Relaxed surfaces of Sn29La12Ni16Sb3Sr4 (Cmm2)

Miller indices refer to the conventional cell with roughly a = 9.1 Å, b = 9.1 Å, c = 36.7 Å. A slab's termination, or an adsorbate's site, needn't be the most stable one. Unless it was free, the lattice is the bulk crystal's, which may come from another functional.

A (001) slab (12 La, 16 Ni, 3 Sb, 29 Sn and 4 Sr atoms), relaxed in r2SCAN with the first 31 atoms held:
64
Lattice="6.4349 0 0 -0.0191 6.4349 0 0 0 52.3673" pbc="T T F"
Sb 4.819 1.611 6.577
Sr 1.603 1.607 7.583
Sr 4.813 4.827 7.583
Ni 4.821 1.609 9.095
Ni 1.595 4.825 9.203
Sn 0 0 10.306
Sn 3.217 0 10.327
Sn -0.01 3.217 10.327
Sn 3.208 3.217 10.309
Ni 1.603 1.608 11.582
Ni 4.812 4.827 11.582
La 4.822 1.608 12.879
La 1.594 4.827 12.879
Sn 1.605 1.61 14.059
Sn 4.81 4.825 14.059
Sn 3.217 0 15.779
Sn -0.01 3.217 15.779
La 0 0 16.965
La 3.208 3.217 16.956
Ni 3.217 0 18.255
Ni -0.01 3.217 18.255
Sn 1.604 1.609 19.505
Sn 4.819 1.611 19.529
Sn 1.596 4.824 19.529
Sn 4.812 4.826 19.505
Ni 0 0 20.748
Ni 3.208 3.217 20.761
Sr 3.217 0 22.152
Sr -0.01 3.217 22.152
Sn 0 0 23.253
Sb 3.208 3.217 23.285
Sn 4.868 1.563 25.035
Sn 1.547 4.873 25.038
La 1.634 1.64 26.157
La 4.781 4.796 26.157
Ni 4.812 1.618 27.5
Ni 1.603 4.818 27.504
Sn 3.218 0.001 28.728
Sn 6.434 0.001 28.688
Sn 3.208 3.217 28.73
Sn 6.424 3.217 28.728
Ni 1.596 1.601 29.939
Ni 4.819 4.834 29.939
La 4.823 1.607 31.288
La 1.592 4.829 31.277
Sn 1.605 1.611 32.42
Sn 4.81 4.825 32.42
Sn -0.002 3.226 34.138
Sn 3.19 6.428 34.138
La 6.426 0.008 35.24
La 3.216 3.21 35.237
Ni -0.004 3.225 36.617
Ni 3.191 6.429 36.617
Sn 1.603 1.61 37.801
Sn 4.821 1.609 37.833
Sn 1.594 4.826 37.828
Sn 4.811 4.827 37.801
Ni 3.196 3.23 39.018
Ni -0.007 6.423 39.018
La -0.002 3.226 40.382
La 3.19 6.428 40.382
Sn 6.402 0.033 41.511
Sn 3.24 3.185 41.511
Sb 1.594 4.827 43.031

A (001) slab with H added as an adsorbate (1 H, 12 La, 16 Ni, 3 Sb, 29 Sn and 4 Sr atoms), relaxed in r2SCAN with the first 33 atoms held:
65
Lattice="6.4349 0 0 -0.0191 6.4349 0 0 0 52.3673" pbc="T T F"
Sb 1.594 4.827 6.819
Sn 6.401 0.034 8.337
Sn 3.242 3.184 8.335
La -0.004 3.224 9.462
La 3.192 6.429 9.462
Ni 0 0 10.833
Ni 3.208 3.217 10.83
Sn 1.604 1.609 12.037
Sn 4.821 1.609 12.015
Sn 1.595 4.826 12.015
Sn 4.811 4.826 12.037
Ni 3.217 0 13.242
Ni -0.01 3.217 13.242
La 0 0 14.591
La 3.208 3.217 14.597
Sn 3.217 0 15.725
Sn -0.01 3.217 15.725
Sn 1.605 1.61 17.446
Sn 4.811 4.825 17.446
La 4.823 1.607 18.582
La 1.593 4.828 18.582
Ni 1.596 1.601 19.928
Ni 4.82 4.834 19.928
Sn 3.217 0 21.134
Sn -0.01 3.217 21.134
Sn 3.208 3.217 21.134
Sn 0 0 21.175
Ni 4.812 1.618 22.362
Ni 1.604 4.817 22.362
La 1.634 1.639 23.706
La 4.781 4.796 23.706
Sn 4.867 1.563 24.828
Sn 1.549 4.872 24.828
Sb 3.205 3.214 26.582
Sn 6.413 6.432 26.612
Sr 6.422 3.214 27.715
Sr 3.195 6.432 27.714
Ni 0.001 0.001 29.119
Ni 3.208 3.219 29.105
Sn 4.815 1.606 30.332
Sn 1.592 4.82 30.334
Sn 1.605 1.611 30.368
Sn 4.814 4.828 30.369
Ni 6.419 3.211 31.626
Ni 3.193 6.431 31.626
La 0.011 0.012 32.907
La 3.219 3.228 32.915
Sn 3.241 0.024 34.1
Sn 0.021 3.249 34.097
Sn 1.544 1.56 35.819
Sn 4.762 4.766 35.819
La 4.771 1.558 37.014
La 1.568 4.801 36.971
Ni 1.629 1.607 38.288
Ni 4.811 4.85 38.289
Sn 6.395 3.186 39.464
Sn 3.205 3.233 39.552
Sn -0.003 6.433 39.552
Sn 3.154 6.39 39.576
Ni 4.806 1.594 40.744
Ni 1.524 4.756 40.765
Sr 1.593 1.765 42.304
H 1.251 4.483 42.275
Sr 4.969 4.815 42.304
Sb 4.812 1.598 43.25

A (001) slab with H added as an adsorbate (1 H, 12 La, 16 Ni, 3 Sb, 29 Sn and 4 Sr atoms), relaxed in r2SCAN with the first 31 atoms held:
65
Lattice="6.4349 0 0 -0.0191 6.4349 0 0 0 52.3673" pbc="T T F"
Sb 4.819 1.611 6.577
Sr 1.603 1.607 7.583
Sr 4.813 4.827 7.583
Ni 4.821 1.609 9.095
Ni 1.595 4.825 9.203
Sn 0 0 10.306
Sn 3.217 0 10.327
Sn -0.01 3.217 10.327
Sn 3.208 3.217 10.309
Ni 1.603 1.608 11.582
Ni 4.812 4.827 11.582
La 4.822 1.608 12.879
La 1.594 4.827 12.879
Sn 1.605 1.61 14.059
Sn 4.81 4.825 14.059
Sn 3.217 0 15.779
Sn -0.01 3.217 15.779
La 0 0 16.965
La 3.208 3.217 16.956
Ni 3.217 0 18.255
Ni -0.01 3.217 18.255
Sn 1.604 1.609 19.505
Sn 4.819 1.611 19.529
Sn 1.596 4.824 19.529
Sn 4.812 4.826 19.505
Ni 0 0 20.748
Ni 3.208 3.217 20.761
Sr 3.217 0 22.152
Sr -0.01 3.217 22.152
Sn 0 0 23.253
Sb 3.208 3.217 23.285
Sn 4.866 1.559 25.037
Sn 1.545 4.87 25.037
La 1.631 1.636 26.166
La 4.779 4.793 26.167
Ni 4.807 1.612 27.504
Ni 1.599 4.81 27.505
Sn 3.204 3.211 28.737
Sn 6.421 3.211 28.736
Sn 3.193 6.43 28.736
Sn 6.411 6.43 28.694
Ni 4.815 4.829 29.947
Ni 1.591 1.595 29.95
La 4.821 1.602 31.293
La 1.588 4.824 31.286
Sn 1.602 1.605 32.431
Sn 4.807 4.822 32.428
Sn -0.005 3.221 34.15
Sn 3.192 6.427 34.153
La 6.43 0.003 35.265
La 3.209 3.211 35.266
Ni -0.007 3.218 36.624
Ni 3.184 6.424 36.628
Sn 1.604 1.611 37.833
Sn 4.812 4.825 37.809
Sn 4.816 1.605 37.856
Sn 1.585 4.819 37.857
Ni 0.015 0 39.008
Ni 3.195 3.226 39.025
La 3.257 6.313 40.429
La 6.316 3.302 40.466
Sn 6.432 0.092 41.533
Sn 3.114 3.044 41.509
H 5.015 5.061 41.464
Sb 1.62 4.813 43.056

A (001) slab with CO added as an adsorbate (1 C, 12 La, 16 Ni, 1 O, 3 Sb, 29 Sn and 4 Sr atoms), relaxed in r2SCAN with the first 33 atoms held:
66
Lattice="6.4349 0 0 -0.0191 6.4349 0 0 0 52.3673" pbc="T T F"
Sb 1.594 4.827 6.819
Sn 6.401 0.034 8.337
Sn 3.242 3.184 8.335
La -0.004 3.224 9.462
La 3.192 6.429 9.462
Ni 0 0 10.833
Ni 3.208 3.217 10.83
Sn 1.604 1.609 12.037
Sn 4.821 1.609 12.015
Sn 1.595 4.826 12.015
Sn 4.811 4.826 12.037
Ni 3.217 0 13.242
Ni -0.01 3.217 13.242
La 0 0 14.591
La 3.208 3.217 14.597
Sn 3.217 0 15.725
Sn -0.01 3.217 15.725
Sn 1.605 1.61 17.446
Sn 4.811 4.825 17.446
La 4.823 1.607 18.582
La 1.593 4.828 18.582
Ni 1.596 1.601 19.928
Ni 4.82 4.834 19.928
Sn 3.217 0 21.134
Sn -0.01 3.217 21.134
Sn 3.208 3.217 21.134
Sn 0 0 21.175
Ni 4.812 1.618 22.362
Ni 1.604 4.817 22.362
La 1.634 1.639 23.706
La 4.781 4.796 23.706
Sn 4.867 1.563 24.828
Sn 1.549 4.872 24.828
Sb 3.206 3.216 26.583
Sn 6.413 6.432 26.613
Sr 6.423 3.215 27.714
Sr 3.196 6.433 27.713
Ni 3.205 3.216 29.106
Ni 6.414 6.431 29.119
Sn 4.817 1.608 30.331
Sn 1.594 4.822 30.337
Sn 1.602 1.605 30.368
Sn 4.81 4.823 30.368
Ni 6.423 3.212 31.621
Ni 3.198 6.433 31.621
La 3.207 3.211 32.919
La 6.41 6.433 32.907
Sn -0.005 3.219 34.095
Sn 3.188 6.422 34.095
Sn 1.597 1.598 35.815
Sn 4.81 4.82 35.815
La 1.595 4.814 36.945
La 4.819 1.6 37.014
Ni 1.584 1.585 38.294
Ni 4.82 4.829 38.294
Sn 0.005 3.22 39.527
Sn 3.202 3.208 39.53
Sn 3.182 6.407 39.526
Sn -0.014 6.414 39.579
Ni 4.816 1.601 40.736
Ni 1.617 4.792 40.879
Sr 1.736 1.571 42.347
Sr 4.843 4.685 42.349
C 1.847 4.578 42.556
Sb 4.994 1.432 43.222
O 2.248 4.203 43.615

A (001) slab (12 La, 16 Ni, 3 Sb, 29 Sn and 4 Sr atoms), relaxed in r2SCAN with the first 33 atoms held:
64
Lattice="6.4349 0 0 -0.0191 6.4349 0 0 0 52.3673" pbc="T T F"
Sb 1.594 4.827 6.819
Sn 6.401 0.034 8.337
Sn 3.242 3.184 8.335
La -0.004 3.224 9.462
La 3.192 6.429 9.462
Ni 0 0 10.833
Ni 3.208 3.217 10.83
Sn 1.604 1.609 12.037
Sn 4.821 1.609 12.015
Sn 1.595 4.826 12.015
Sn 4.811 4.826 12.037
Ni 3.217 0 13.242
Ni -0.01 3.217 13.242
La 0 0 14.591
La 3.208 3.217 14.597
Sn 3.217 0 15.725
Sn -0.01 3.217 15.725
Sn 1.605 1.61 17.446
Sn 4.811 4.825 17.446
La 4.823 1.607 18.582
La 1.593 4.828 18.582
Ni 1.596 1.601 19.928
Ni 4.82 4.834 19.928
Sn 3.217 0 21.134
Sn -0.01 3.217 21.134
Sn 3.208 3.217 21.134
Sn 0 0 21.175
Ni 4.812 1.618 22.362
Ni 1.604 4.817 22.362
La 1.634 1.639 23.706
La 4.781 4.796 23.706
Sn 4.867 1.563 24.828
Sn 1.549 4.872 24.828
Sn 0 0.001 26.612
Sb 3.209 3.217 26.582
Sr -0.008 3.217 27.709
Sr 3.2 6.434 27.709
Ni 3.209 3.218 29.104
Ni -0.013 6.431 29.116
Sn 4.823 1.609 30.327
Sn 1.6 4.822 30.336
Sn 1.608 1.606 30.362
Sn 4.816 4.824 30.363
Ni 3.225 0 31.618
Ni -0.008 3.211 31.618
La 0.002 0.001 32.903
La 3.211 3.218 32.912
Sn 0.002 3.231 34.091
Sn 3.19 6.429 34.091
Sn 1.609 1.614 35.819
Sn 4.812 4.826 35.819
La 1.596 4.831 36.902
La 4.823 1.613 37.001
Ni 1.602 1.615 38.293
Ni 4.813 4.836 38.293
Sn 3.223 0.011 39.531
Sn 6.422 3.22 39.53
Sn 6.433 0.01 39.556
Sn 3.215 3.219 39.559
Ni 1.597 4.832 40.648
Ni 4.823 1.615 40.784
Sr 1.591 1.622 42.286
Sr 4.807 4.846 42.286
Sb 4.807 1.63 43.301

A (113) slab (24 La, 32 Ni, 6 Sb, 58 Sn and 8 Sr atoms), relaxed in r2SCAN with the first 64 atoms held:
128
Lattice="6.4349 0 0 0.0574 41.4918 0 0 0 25.9465" pbc="T T F"
Ni 3.17 5.841 10.708
Ni 4.801 16.207 10.714
Ni 6.416 26.507 10.667
Ni 1.603 36.963 10.709
Sn 4.829 10.398 11.235
Sn 6.406 20.68 11.238
Sb 1.593 31.028 11.227
Sn 3.217 41.426 11.239
La 1.573 17.402 11.335
La 3.198 27.746 11.318
La 4.822 38.111 11.313
Sr 6.387 7.073 11.356
Sn 4.774 3.98 11.548
Sn 1.585 24.692 11.531
Sn 4.802 24.712 11.541
Sn 3.208 35.087 11.542
Sn 6.425 35.103 11.55
Sn 1.558 4.003 11.557
Sn 3.179 14.395 11.57
Sn 6.397 14.358 11.551
Sr 4.811 32.002 11.736
La 6.377 0.984 11.791
La 1.596 11.356 11.824
La 3.189 21.679 11.763
Sn 6.416 28.68 11.809
Sb 3.17 8.075 11.883
Sn 4.791 18.408 11.861
Sn 1.605 39.154 11.864
Ni 3.16 2.126 12.391
Ni 4.774 12.555 12.431
Ni 6.406 22.878 12.394
Ni 1.595 33.251 12.394
Ni 1.558 14.717 13.548
Ni 3.189 25.013 13.516
Ni 6.377 4.332 13.55
Ni 4.812 35.465 13.559
Sn 3.179 19.183 14.086
Sb 4.803 29.533 14.073
Sn 6.425 39.929 14.087
Sr 3.16 5.576 14.204
Sn 1.51 8.859 14.164
La 4.785 15.907 14.18
La 6.406 26.249 14.166
La 1.594 36.613 14.162
Sn 1.546 2.484 14.396
Sn 4.762 2.504 14.409
Sn 3.17 12.898 14.418
Sn 6.387 12.898 14.418
Sn 1.576 23.215 14.388
Sn 4.792 23.196 14.378
Sn 3.198 33.606 14.398
Sn 6.416 33.587 14.388
La 4.743 9.887 14.618
La 6.397 20.186 14.614
Sr 1.586 30.504 14.586
La 3.208 40.971 14.634
Sn 6.377 6.55 14.716
Sn 1.567 16.91 14.711
Sn 3.189 27.186 14.658
Sn 4.81 37.659 14.709
Ni 6.368 0.629 15.239
Ni 3.179 21.381 15.242
Ni 4.802 31.754 15.242
Ni 1.565 11.067 15.262
Sn 0.238 1.208 8.438
Ni 6.408 7.261 8.413
Sn 1.769 11.733 8.422
Sn 3.484 22.009 8.426
Sb 4.943 32.35 8.367
Sr 3.112 8.449 8.512
Sn 3.221 15.713 8.638
Sn 6.38 15.792 8.649
Ni 1.642 17.657 8.637
La 4.704 18.794 8.627
Sn 4.866 26.022 8.591
Sn 1.571 26.152 8.632
Ni 3.32 27.982 8.633
La 6.233 29.232 8.62
Sn 2.902 30.384 8.556
Ni 4.865 38.368 8.607
La 1.515 39.48 8.634
Sn 1.533 5.304 8.664
Sn 4.798 5.359 8.698
Sn 6.454 36.422 8.671
Sn 3.183 36.489 8.688
Sn 6.312 9.701 8.8
Sn 1.442 20.092 8.765
Sn 4.681 40.805 8.773
Sr 1.623 33.455 8.853
La 4.823 12.862 9.02
La 0.055 23.17 9.007
La 3.224 2.425 9.052
Ni 6.37 3.424 9.55
Ni 3.174 24.241 9.527
Ni 4.804 34.596 9.527
Ni 1.549 13.933 9.567
Ni 3.165 2.995 16.426
Ni 4.807 13.379 16.421
Ni 6.438 23.679 16.378
Ni 1.595 34.149 16.4
La 1.485 14.439 16.939
La 3.088 24.763 16.91
La 4.74 35.146 16.901
Sr 6.331 4.122 17.109
Sn 5.006 7.244 17.175
Sn 0.099 17.524 17.18
Sb 1.644 27.864 17.153
Sn 3.344 38.269 17.173
Sn 4.786 1.096 17.26
Sn 1.517 1.166 17.277
Sn 6.403 11.469 17.305
Sn 3.114 11.596 17.349
La 3.273 18.813 17.322
Ni 6.311 19.957 17.319
Sn 1.594 21.803 17.3
Sn 4.743 21.914 17.317
Sn 3.164 32.211 17.261
Sn 6.438 32.257 17.277
La 0.078 39.596 17.314
Ni 3.16 40.707 17.338
La 1.744 8.435 17.376
Ni 4.664 9.643 17.35
Sr 4.845 29.114 17.424
Sn 4.489 15.608 17.52
Ni 1.56 30.288 17.51
Sn 1.297 36.37 17.51
Sb 3.012 5.252 17.564
Sn 6.118 25.825 17.571

A (113) slab (24 La, 32 Ni, 6 Sb, 58 Sn and 8 Sr atoms), relaxed in r2SCAN with the first 64 atoms held:
128
Lattice="6.4349 0 0 0.0574 41.4918 0 0 0 25.9465" pbc="T T F"
Sb 4.943 32.35 7.117
Sn 0.238 1.208 7.188
Ni 6.408 7.261 7.163
Sn 1.769 11.733 7.172
Sn 3.484 22.009 7.176
Sr 3.112 8.449 7.262
Sn 4.866 26.022 7.341
Sn 2.902 30.384 7.306
Sn 1.533 5.304 7.414
Sn 4.798 5.359 7.448
Sn 3.221 15.713 7.388
Sn 6.38 15.792 7.399
Ni 1.642 17.657 7.387
La 4.704 18.794 7.377
Sn 1.571 26.152 7.382
Ni 3.32 27.982 7.383
La 6.233 29.232 7.37
Sn 6.454 36.422 7.421
Sn 3.183 36.489 7.438
Ni 4.865 38.368 7.357
La 1.515 39.48 7.384
Sn 1.442 20.092 7.515
Sn 4.681 40.805 7.523
Sn 6.312 9.701 7.55
Sr 1.623 33.455 7.603
La 3.224 2.425 7.802
La 4.823 12.862 7.77
La 0.055 23.17 7.757
Ni 6.37 3.424 8.3
Ni 1.549 13.933 8.317
Ni 3.174 24.241 8.277
Ni 4.804 34.596 8.277
Ni 6.416 26.507 9.417
Ni 3.17 5.841 9.458
Ni 4.801 16.207 9.464
Ni 1.603 36.963 9.459
Sn 4.829 10.398 9.985
Sn 6.406 20.68 9.988
Sb 1.593 31.028 9.977
Sn 3.217 41.426 9.989
Sr 6.387 7.073 10.106
La 1.573 17.402 10.085
La 3.198 27.746 10.068
La 4.822 38.111 10.063
Sn 1.558 4.003 10.307
Sn 4.774 3.98 10.298
Sn 3.179 14.395 10.32
Sn 6.397 14.358 10.301
Sn 1.585 24.692 10.281
Sn 4.802 24.712 10.291
Sn 3.208 35.087 10.292
Sn 6.425 35.103 10.3
La 6.377 0.984 10.541
La 3.189 21.679 10.513
Sr 4.811 32.002 10.486
Sb 3.17 8.075 10.633
La 1.596 11.356 10.574
Sn 4.791 18.408 10.611
Sn 6.416 28.68 10.559
Sn 1.605 39.154 10.614
Ni 3.16 2.126 11.141
Ni 6.406 22.878 11.144
Ni 1.595 33.251 11.144
Ni 4.774 12.555 11.181
Ni 6.383 4.286 12.313
Ni 1.562 14.662 12.342
Ni 3.19 24.962 12.318
Ni 4.811 35.378 12.342
Sn 3.145 19.187 12.786
Sn 6.373 39.909 12.75
Sn 1.478 8.845 12.857
La 4.797 15.884 12.897
La 6.403 26.217 12.928
Sb 4.83 29.511 12.852
La 1.603 36.584 12.866
Sr 3.166 5.557 12.97
Sn 1.551 23.159 13.148
Sn 1.572 2.459 13.2
Sn 4.755 2.473 13.204
Sn 3.208 12.862 13.21
Sn 6.355 12.854 13.185
Sn 4.835 23.161 13.181
Sn 3.162 33.549 13.176
Sn 6.454 33.537 13.184
Sr 1.608 30.433 13.338
La 4.734 9.821 13.445
Sn 3.143 27.185 13.404
La 3.189 40.909 13.42
Sn 6.353 6.523 13.482
Sn 1.546 16.9 13.461
La 6.378 20.14 13.468
Sn 4.801 37.619 13.451
Ni 6.382 0.595 13.876
Ni 1.563 11.055 13.923
Ni 3.186 21.368 13.941
Ni 4.807 31.734 13.964
Ni 3.171 2.951 15.226
Ni 4.817 13.324 15.219
Ni 6.459 23.625 15.181
Ni 1.603 34.105 15.193
La 4.735 35.11 15.649
La 1.48 14.417 15.683
La 3.083 24.742 15.655
Sr 6.334 4.099 15.892
Sb 1.653 27.824 15.939
Sn 3.347 38.231 15.93
Sn 4.821 1.043 15.981
Sn 1.49 1.114 16.014
Sn 5.016 7.202 15.986
Sn 6.436 11.42 16.043
Sn 0.104 17.487 15.965
La 3.269 18.766 16.049
Sn 3.176 32.163 16.016
Sn 6.434 32.21 16.037
La 0.072 39.547 16.01
La 1.734 8.381 16.095
Ni 4.67 9.612 16.119
Sn 3.085 11.548 16.088
Ni 6.316 19.929 16.114
Sn 1.628 21.758 16.059
Sn 4.721 21.875 16.087
Ni 3.164 40.676 16.079
Sr 4.854 29.069 16.193
Sn 1.289 36.346 16.235
Sb 3.008 5.222 16.334
Sn 4.487 15.575 16.258
Sn 6.121 25.786 16.339
Ni 1.565 30.249 16.271

A (113) slab with H added as an adsorbate (1 H, 24 La, 32 Ni, 6 Sb, 58 Sn and 8 Sr atoms), relaxed in r2SCAN with the first 64 atoms held:
129
Lattice="6.4349 0 0 0.0574 41.4918 0 0 0 25.9465" pbc="T T F"
Sb 4.943 32.35 7.117
Sn 0.238 1.208 7.188
Ni 6.408 7.261 7.163
Sn 1.769 11.733 7.172
Sn 3.484 22.009 7.176
Sr 3.112 8.449 7.262
Sn 4.866 26.022 7.341
Sn 2.902 30.384 7.306
Sn 1.533 5.304 7.414
Sn 4.798 5.359 7.448
Sn 3.221 15.713 7.388
Sn 6.38 15.792 7.399
Ni 1.642 17.657 7.387
La 4.704 18.794 7.377
Sn 1.571 26.152 7.382
Ni 3.32 27.982 7.383
La 6.233 29.232 7.37
Sn 6.454 36.422 7.421
Sn 3.183 36.489 7.438
Ni 4.865 38.368 7.357
La 1.515 39.48 7.384
Sn 1.442 20.092 7.515
Sn 4.681 40.805 7.523
Sn 6.312 9.701 7.55
Sr 1.623 33.455 7.603
La 3.224 2.425 7.802
La 4.823 12.862 7.77
La 0.055 23.17 7.757
Ni 6.37 3.424 8.3
Ni 1.549 13.933 8.317
Ni 3.174 24.241 8.277
Ni 4.804 34.596 8.277
Ni 6.416 26.507 9.417
Ni 3.17 5.841 9.458
Ni 4.801 16.207 9.464
Ni 1.603 36.963 9.459
Sn 4.829 10.398 9.985
Sn 6.406 20.68 9.988
Sb 1.593 31.028 9.977
Sn 3.217 41.426 9.989
Sr 6.387 7.073 10.106
La 1.573 17.402 10.085
La 3.198 27.746 10.068
La 4.822 38.111 10.063
Sn 1.558 4.003 10.307
Sn 4.774 3.98 10.298
Sn 3.179 14.395 10.32
Sn 6.397 14.358 10.301
Sn 1.585 24.692 10.281
Sn 4.802 24.712 10.291
Sn 3.208 35.087 10.292
Sn 6.425 35.103 10.3
La 6.377 0.984 10.541
La 3.189 21.679 10.513
Sr 4.811 32.002 10.486
Sb 3.17 8.075 10.633
La 1.596 11.356 10.574
Sn 4.791 18.408 10.611
Sn 6.416 28.68 10.559
Sn 1.605 39.154 10.614
Ni 3.16 2.126 11.141
Ni 6.406 22.878 11.144
Ni 1.595 33.251 11.144
Ni 4.774 12.555 11.181
Ni 6.382 4.288 12.312
Ni 1.561 14.661 12.341
Ni 3.192 24.967 12.316
Ni 4.793 35.388 12.332
Sn 3.153 19.186 12.791
Sn 6.373 39.913 12.751
Sn 1.481 8.844 12.861
La 4.798 15.881 12.898
La 6.422 26.221 12.925
Sb 4.832 29.528 12.875
La 1.615 36.578 12.872
Sr 3.165 5.555 12.973
Sn 1.557 23.163 13.148
Sn 1.569 2.46 13.197
Sn 4.752 2.476 13.206
Sn 3.207 12.86 13.208
Sn 6.352 12.854 13.186
Sn 4.834 23.163 13.176
Sn 3.163 33.539 13.177
Sn 6.455 33.563 13.163
Sr 1.606 30.441 13.335
Sn 3.172 27.189 13.413
La 3.189 40.917 13.424
Sn 6.354 6.52 13.487
La 4.734 9.82 13.452
Sn 1.552 16.897 13.464
La 6.384 20.144 13.467
Sn 4.818 37.61 13.47
Ni 6.377 0.597 13.874
Ni 1.56 11.056 13.925
Ni 3.187 21.368 13.938
Ni 4.831 31.749 14.002
Ni 3.165 2.945 15.229
Ni 4.813 13.321 15.222
Ni 6.463 23.638 15.175
Ni 1.621 34.117 15.192
La 1.477 14.41 15.682
La 3.104 24.743 15.656
La 4.696 35.088 15.663
Sr 6.324 4.094 15.898
Sb 1.658 27.846 15.888
Sn 3.333 38.228 15.929
Sn 4.818 1.04 15.989
Sn 1.479 1.112 16.017
Sn 5.004 7.195 15.988
Sn 6.435 11.418 16.05
Sn 0.101 17.484 15.963
Sn 3.129 32.11 16.035
Sn 6.413 32.283 16.042
La 0.057 39.546 16.014
La 1.722 8.38 16.099
Ni 4.672 9.605 16.119
Sn 3.084 11.54 16.093
La 3.264 18.769 16.051
Ni 6.326 19.926 16.106
Sn 1.63 21.766 16.059
Sn 4.731 21.876 16.083
Ni 3.154 40.674 16.072
Sr 4.849 29.062 16.242
Sn 1.258 36.352 16.235
Sb 2.995 5.218 16.336
Sn 4.482 15.574 16.26
Sn 6.144 25.802 16.335
Ni 1.382 30.265 16.465
H 0.259 30.121 17.469

A (113) slab with H added as an adsorbate (1 H, 24 La, 32 Ni, 6 Sb, 58 Sn and 8 Sr atoms), relaxed in r2SCAN with the first 64 atoms held:
129
Lattice="6.4349 0 0 0.0574 41.4918 0 0 0 25.9465" pbc="T T F"
Sb 3.012 5.252 7.133
Sn 6.118 25.825 7.126
Sn 4.489 15.608 7.176
Ni 1.56 30.288 7.187
Sn 1.297 36.37 7.187
La 1.744 8.435 7.321
Ni 4.664 9.643 7.346
Sn 3.114 11.596 7.348
Sr 4.845 29.114 7.272
Sn 4.786 1.096 7.436
Sn 1.517 1.166 7.419
Sn 6.403 11.469 7.392
La 3.273 18.813 7.375
Ni 6.311 19.957 7.377
Sn 1.594 21.803 7.397
Sn 4.743 21.914 7.38
Sn 3.164 32.211 7.435
Sn 6.438 32.257 7.419
La 0.078 39.596 7.382
Ni 3.16 40.707 7.358
Sn 5.006 7.244 7.522
Sn 0.099 17.524 7.517
Sb 1.644 27.864 7.544
Sn 3.344 38.269 7.524
Sr 6.331 4.122 7.588
La 1.485 14.439 7.757
La 3.088 24.763 7.787
La 4.74 35.146 7.795
Ni 3.165 2.995 8.271
Ni 4.807 13.379 8.275
Ni 6.438 23.679 8.318
Ni 1.595 34.149 8.297
Ni 1.565 11.067 9.434
Ni 6.368 0.629 9.458
Ni 3.179 21.381 9.455
Ni 4.802 31.754 9.454
Sn 6.377 6.55 9.981
Sn 1.567 16.91 9.986
Sn 3.189 27.186 10.038
Sn 4.81 37.659 9.987
La 4.743 9.887 10.078
La 6.397 20.186 10.083
Sr 1.586 30.504 10.11
La 3.208 40.971 10.062
Sn 1.546 2.484 10.301
Sn 4.762 2.504 10.287
Sn 3.17 12.898 10.279
Sn 6.387 12.898 10.279
Sn 1.576 23.215 10.308
Sn 4.792 23.196 10.319
Sn 3.198 33.606 10.299
Sn 6.416 33.587 10.308
Sr 3.16 5.576 10.493
Sn 1.51 8.859 10.533
La 4.785 15.907 10.517
La 6.406 26.249 10.531
La 1.594 36.613 10.535
Sn 3.179 19.183 10.61
Sb 4.803 29.533 10.624
Sn 6.425 39.929 10.61
Ni 6.377 4.332 11.146
Ni 1.558 14.717 11.149
Ni 4.812 35.465 11.138
Ni 3.189 25.013 11.181
Ni 3.173 2.198 12.332
Ni 4.759 12.607 12.314
Ni 6.41 22.949 12.349
Ni 1.597 33.273 12.325
Sn 1.655 39.17 12.749
Sb 3.175 8.075 12.829
Sn 4.814 18.414 12.794
La 6.367 1.007 12.869
La 1.577 11.374 12.874
La 3.178 21.712 12.904
Sn 6.427 28.706 12.854
Sr 4.842 32.019 13.003
Sn 1.519 4.032 13.164
Sn 4.81 4.047 13.17
Sn 3.136 14.442 13.166
Sn 6.408 14.413 13.154
Sn 1.628 24.744 13.191
Sn 4.763 24.761 13.196
Sn 3.22 35.108 13.198
Sn 6.411 35.125 13.19
Sr 6.392 7.149 13.363
La 4.842 38.156 13.421
Sn 4.848 10.393 13.454
La 1.58 17.46 13.458
Sn 6.422 20.709 13.462
La 3.202 27.836 13.491
Sb 1.67 31.024 13.495
Sn 3.224 41.46 13.459
Ni 4.788 16.226 13.934
Ni 6.419 26.521 13.94
Ni 1.599 36.992 13.864
Ni 3.141 5.851 13.993
Ni 6.353 3.451 15.181
Ni 1.525 13.966 15.167
Ni 3.171 24.303 15.227
Ni 4.811 34.644 15.22
La 3.281 2.48 15.65
La 4.811 12.882 15.671
La 0.06 23.201 15.684
Sn 6.288 9.72 15.92
Sr 1.637 33.473 15.873
Sn 4.7 40.838 15.925
Sn 4.84 5.455 16.008
La 4.71 18.84 16.05
Sn 1.44 20.135 15.96
Sn 0.066 36.474 16.007
Sn 3.15 36.538 15.983
La 1.543 39.528 16.014
Sn 1.563 5.279 16.055
Sn 3.23 15.75 16.071
Sn 6.348 15.827 16.053
Ni 1.627 17.691 16.093
Sn 4.899 26.083 16.097
Sn 1.532 26.202 16.062
Ni 3.303 28.016 16.116
La 6.266 29.289 16.066
Ni 4.87 38.392 16.074
Sn 0.284 1.223 16.231
Sr 3.112 8.488 16.229
Sn 2.921 30.431 16.235
Sn 1.747 11.754 16.283
Sn 3.49 22.047 16.265
Sb 4.972 32.383 16.369
Ni 0.139 7.29 16.492
H 1.216 7.643 17.482
